Relaxed structures: Zn0.75Mg0.25Se/AlP on GaAs0.6875P0.3125(110)

Each layer is strained to the substrate's lattice, and an alloy is one quasirandom cell.

Bulk AlP, strained in its (110) plane (AlP), relaxed in r2SCAN+rVV10:
{"group": "Imm2", "cell": {"a": 3.816, "b": 3.948, "c": 5.584}, "sites": [["Al", "2a", 0, 0, 0.2522], ["P", "2b", 0, 0.5, 0.4978]]}

A superlattice of the two layers (32 Al, 8 Mg, 32 P, 32 Se and 24 Zn atoms), relaxed in r2SCAN:
128
Lattice="7.897 0 0 0 11.168 0 0 0 31.7807" pbc="T T T"
Zn 3.95 0.066 0.89
Zn 7.894 0.067 0.933
Zn 0 5.655 0.908
Zn 3.948 5.655 0.927
Se 5.927 4.156 1.046
Se 1.975 9.743 1.015
Se 5.922 9.737 1.041
Se 1.97 4.152 1.055
Se 3.951 1.33 2.985
Zn 5.934 2.717 3.049
Se 0.001 6.913 3.015
Se 3.949 6.931 3.031
Zn 1.966 8.339 3.023
Se 7.891 1.28 3.076
Zn 1.96 2.713 3.065
Zn 5.933 8.339 3.069
Se 5.923 3.969 5.139
Mg 3.957 5.516 5.139
Mg 7.888 5.517 5.132
Se 1.936 9.678 5.06
Zn 7.884 11.116 5.138
Mg 3.963 11.158 5.124
Se 1.974 3.985 5.151
Se 5.964 9.627 5.16
Se 0 1.277 7.218
Zn 1.96 2.721 7.246
Zn 5.937 2.719 7.243
Zn 5.931 8.327 7.249
Mg 1.966 8.369 7.225
Se 3.948 1.329 7.276
Se 3.987 6.88 7.269
Se 7.859 6.868 7.268
Se 1.965 4.101 9.277
Se 5.931 4.089 9.279
Zn 3.956 5.512 9.283
Zn 7.889 5.52 9.282
Se 5.923 9.706 9.274
Se 1.976 9.76 9.323
Zn 3.964 11.14 9.287
Zn 7.883 11.138 9.287
Se 7.887 1.298 11.335
Se 3.954 1.352 11.275
Zn 1.958 2.726 11.309
Zn 5.935 2.733 11.311
Se 0 6.916 11.276
Se 3.949 6.927 11.278
Zn 1.967 8.341 11.288
Zn 5.931 8.343 11.305
Se 1.938 9.672 13.332
Se 1.973 3.983 13.407
Se 5.922 3.963 13.414
Mg 3.959 5.51 13.385
Mg 7.884 5.511 13.39
Se 5.963 9.62 13.408
Zn 7.882 11.112 13.384
Mg 3.965 11.159 13.402
Se 0 1.317 15.467
Se 4.005 6.913 15.518
Se 7.837 6.901 15.531
Mg 1.964 8.431 15.539
Se 3.947 1.368 15.555
Zn 1.957 2.847 15.599
Zn 5.939 2.842 15.615
Zn 5.928 8.476 15.607
Al 0 0.001 17.54
P 1.97 4.245 17.468
P 5.926 4.231 17.488
Al 3.956 5.554 17.541
P 5.922 9.85 17.485
P 1.976 9.885 17.54
Al 3.949 0.005 17.573
Al 7.889 5.556 17.556
P 3.953 1.488 19.412
P 7.892 1.486 19.387
Al 1.974 2.847 19.385
Al 5.923 2.848 19.405
P 0.002 7.059 19.389
P 3.947 7.054 19.381
Al 1.975 8.437 19.398
Al 5.922 8.425 19.381
Al 0.001 0.05 21.296
Al 3.948 0.049 21.309
P 1.974 4.266 21.301
P 5.924 4.272 21.311
Al 0.002 5.641 21.304
Al 3.948 5.64 21.301
P 1.975 9.843 21.318
P 5.923 9.844 21.298
P 0 1.472 23.206
P 3.949 1.474 23.212
Al 1.974 2.845 23.211
Al 5.923 2.846 23.215
P 0.001 7.059 23.213
P 3.948 7.058 23.211
Al 1.974 8.43 23.224
Al 5.923 8.43 23.213
Al 0 0.055 25.12
Al 3.949 0.055 25.12
P 1.974 4.264 25.124
P 5.923 4.264 25.127
Al 0 5.637 25.119
Al 3.949 5.637 25.119
P 5.923 9.85 25.124
P 1.975 9.852 25.13
P 0 1.471 27.032
P 3.949 1.473 27.025
Al 1.974 2.844 27.035
Al 5.923 2.843 27.036
P 0 7.056 27.025
P 3.949 7.055 27.028
Al 1.974 8.429 27.034
Al 5.923 8.429 27.034
Al 0 0.054 28.948
Al 3.949 0.055 28.934
P 5.924 4.268 28.948
Al 0 5.637 28.935
Al 3.949 5.635 28.939
P 1.975 9.854 28.945
P 1.973 4.268 28.95
P 5.922 9.852 28.951
P 3.949 1.47 30.825
Al 1.973 2.784 30.803
Al 5.924 2.784 30.799
P 0 7.046 30.83
P 3.948 7.042 30.839
Al 1.975 8.361 30.786
Al 5.922 8.361 30.797
P 0 1.464 30.852
